Relaxed surfaces of MgZn8Fe17 (P4/m)

Miller indices refer to the conventional cell with roughly a = 10.4 Å, c = 3.0 Å. A slab's termination, or an adsorbate's site, needn't be the most stable one. Unless it was free, the lattice is the bulk crystal's, which may come from another functional.

A (210) slab (51 Fe, 3 Mg and 24 Zn atoms, net moment 137.8 μB), relaxed in r2SCAN with the first 43 atoms held:
78
Lattice="3.0268 0 0 0 23.2837 0 0 0 30.2569" pbc="T T F"
Fe 1.513 9.476 11.387
Fe 0 22.518 11.496
Fe 0 2.075 11.811
Zn 1.513 12.18 11.817
Zn 0 5.092 12.168
Zn 1.513 15.315 12.262
Fe 0 7.974 12.546
Fe 1.513 18.141 12.573
Fe 1.513 20.955 12.8
Fe 1.513 0.486 13.027
Fe 0 10.653 13.054
Zn 1.513 3.312 13.338
Zn 0 13.535 13.432
Zn 1.513 6.447 13.783
Fe 0 16.552 13.789
Fe 0 19.392 14.104
Fe 1.513 9.151 14.213
Fe 0 22.26 14.363
Fe 1.513 11.869 14.643
Zn 0 1.697 14.693
Fe 1.513 14.886 14.966
Mg 0 4.657 15.128
Fe 1.513 17.711 15.29
Zn 0 7.617 15.563
Fe 1.513 20.728 15.614
Fe 0 10.338 15.894
Fe 1.513 0.162 16.044
Fe 0 13.205 16.152
Zn 1.513 2.867 16.473
Fe 0 16.045 16.468
Zn 0 19.062 16.825
Zn 1.513 6.002 16.919
Fe 1.513 8.828 17.23
Fe 0 21.945 17.203
Fe 1.513 11.642 17.457
Fe 0 1.339 17.711
Fe 1.513 14.456 17.684
Zn 1.513 17.282 17.995
Zn 0 4.222 18.089
Fe 0 7.239 18.446
Zn 1.513 20.417 18.44
Fe 0 10.079 18.761
Fe 1.513 23.122 18.87
Zn 1.513 21.552 7.147
Zn 1.513 1.358 7.459
Fe 1.513 4.078 8.047
Fe 1.513 6.837 8.383
Fe 0 20.061 8.513
Zn 0 22.933 8.702
Fe 0 2.491 9.08
Fe 0 5.348 9.518
Fe 1.513 18.607 9.687
Fe 0 8.266 9.782
Fe 1.513 21.27 9.981
Zn 0 10.984 10.062
Fe 1.513 0.878 10.314
Mg 0 13.998 10.27
Fe 1.513 3.676 10.656
Zn 0 16.888 10.878
Fe 1.513 6.752 11
Fe 0 19.679 11.269
Fe 0 12.922 18.987
Fe 1.513 2.592 19.298
Zn 0 15.712 19.378
Fe 1.513 5.606 19.621
Fe 1.513 8.441 19.93
Mg 0 18.595 19.984
Zn 0 21.613 20.189
Fe 1.513 11.336 20.273
Fe 0 1.094 20.374
Fe 1.513 13.999 20.568
Fe 0 3.962 20.786
Fe 0 6.827 21.163
Zn 0 9.675 21.542
Fe 0 12.545 21.741
Fe 1.513 5.291 22.231
Zn 1.513 7.984 22.782
Zn 1.513 11.054 23.105

A (140) slab (85 Fe, 5 Mg and 40 Zn atoms, net moment 228.2 μB), relaxed in r2SCAN with the first 81 atoms held:
130
Lattice="3.0268 0 0 0 42.9331 0 0 0 30.5949" pbc="T T F"
Fe 0 1.753 11.482
Fe 1.513 3.788 11.509
Fe 0 5.824 11.536
Fe 1.513 7.872 11.729
Fe 0 9.903 11.92
Fe 1.513 11.901 12.031
Fe 0 13.917 11.999
Fe 1.513 15.894 12.046
Zn 0 17.947 12.211
Zn 1.513 20.06 12.481
Zn 0 22.168 12.503
Fe 1.513 24.212 12.477
Fe 0 26.106 12.573
Zn 1.513 28.071 12.628
Mg 0 30.306 12.772
Zn 1.513 32.54 12.916
Fe 0 34.505 12.971
Zn 0 38.443 13.041
Fe 1.513 36.399 13.067
Zn 1.513 40.551 13.063
Zn 0 42.664 13.333
Fe 1.513 1.784 13.498
Fe 0 3.761 13.545
Fe 1.513 5.777 13.513
Fe 0 7.775 13.624
Fe 1.513 9.806 13.814
Fe 0 11.855 14.008
Fe 1.513 13.89 14.035
Fe 0 15.926 14.062
Fe 1.513 17.974 14.255
Fe 0 20.005 14.446
Fe 0 24.019 14.525
Fe 1.513 22.003 14.556
Fe 1.513 25.996 14.571
Zn 0 28.049 14.736
Zn 1.513 30.162 15.006
Zn 0 32.27 15.029
Fe 1.513 34.314 15.002
Fe 0 36.208 15.099
Zn 1.513 38.173 15.154
Mg 0 40.408 15.297
Zn 1.513 42.642 15.441
Fe 0 1.674 15.496
Fe 1.513 3.568 15.593
Zn 0 5.612 15.566
Zn 1.513 7.72 15.588
Zn 0 9.833 15.858
Fe 1.513 11.886 16.024
Fe 1.513 15.879 16.039
Fe 0 13.863 16.07
Fe 0 17.877 16.149
Fe 1.513 19.908 16.34
Fe 0 21.956 16.533
Fe 1.513 23.992 16.56
Fe 0 26.028 16.587
Fe 1.513 28.076 16.78
Fe 0 30.107 16.971
Fe 1.513 32.105 17.082
Fe 0 34.121 17.05
Fe 1.513 36.098 17.097
Zn 0 38.151 17.262
Fe 1.513 1.483 17.527
Zn 1.513 40.264 17.532
Fe 0 3.377 17.624
Zn 0 42.372 17.554
Zn 1.513 5.342 17.679
Mg 0 7.576 17.823
Zn 1.513 9.811 17.967
Fe 0 11.776 18.021
Fe 1.513 13.67 18.118
Zn 0 15.714 18.092
Zn 1.513 17.822 18.114
Zn 0 19.935 18.384
Fe 1.513 21.988 18.549
Fe 0 23.965 18.596
Fe 1.513 25.981 18.564
Fe 0 27.979 18.674
Fe 1.513 30.01 18.865
Fe 0 32.058 19.059
Fe 1.513 34.094 19.086
Fe 0 36.129 19.113
Zn 0 40.741 7.237
Zn 1.513 42.833 7.315
Zn 0 1.945 7.443
Fe 1.513 4.023 7.635
Zn 1.513 7.965 7.553
Mg 0 10.265 7.55
Fe 0 5.903 7.652
Fe 0 38.784 9.18
Fe 1.513 40.74 9.182
Fe 0 42.776 9.378
Fe 1.513 1.817 9.506
Fe 0 3.834 9.522
Fe 1.513 5.863 9.543
Zn 0 7.909 9.72
Zn 1.513 10.003 9.888
Zn 0 12.07 9.937
Zn 1.513 18.058 10.041
Fe 1.513 14.123 10.086
Mg 0 20.371 10.136
Fe 0 15.995 10.152
Fe 1.513 38.638 11.015
Fe 1.513 34.661 11.095
Fe 0 36.615 11.055
Fe 0 40.66 11.102
Fe 1.513 42.655 11.276
Fe 1.513 38.156 19.321
Fe 0 1.234 19.526
Fe 1.513 3.168 19.525
Fe 0 40.154 19.501
Fe 1.513 42.125 19.585
Fe 0 21.896 20.443
Zn 1.513 19.878 20.479
Fe 1.513 23.763 20.505
Zn 0 25.834 20.618
Zn 1.513 27.88 20.762
Zn 0 29.95 20.883
Fe 1.513 32.03 21.026
Fe 0 34.054 21.072
Fe 1.513 36.069 21.093
Fe 0 38.045 21.225
Fe 1.513 1.116 21.398
Fe 1.513 40.066 21.414
Fe 0 42.074 21.539
Fe 0 31.986 22.926
Zn 1.513 29.97 22.977
Fe 1.513 33.859 22.961
Zn 0 35.935 23.153
Zn 1.513 37.977 23.3
Zn 0 40.066 23.363
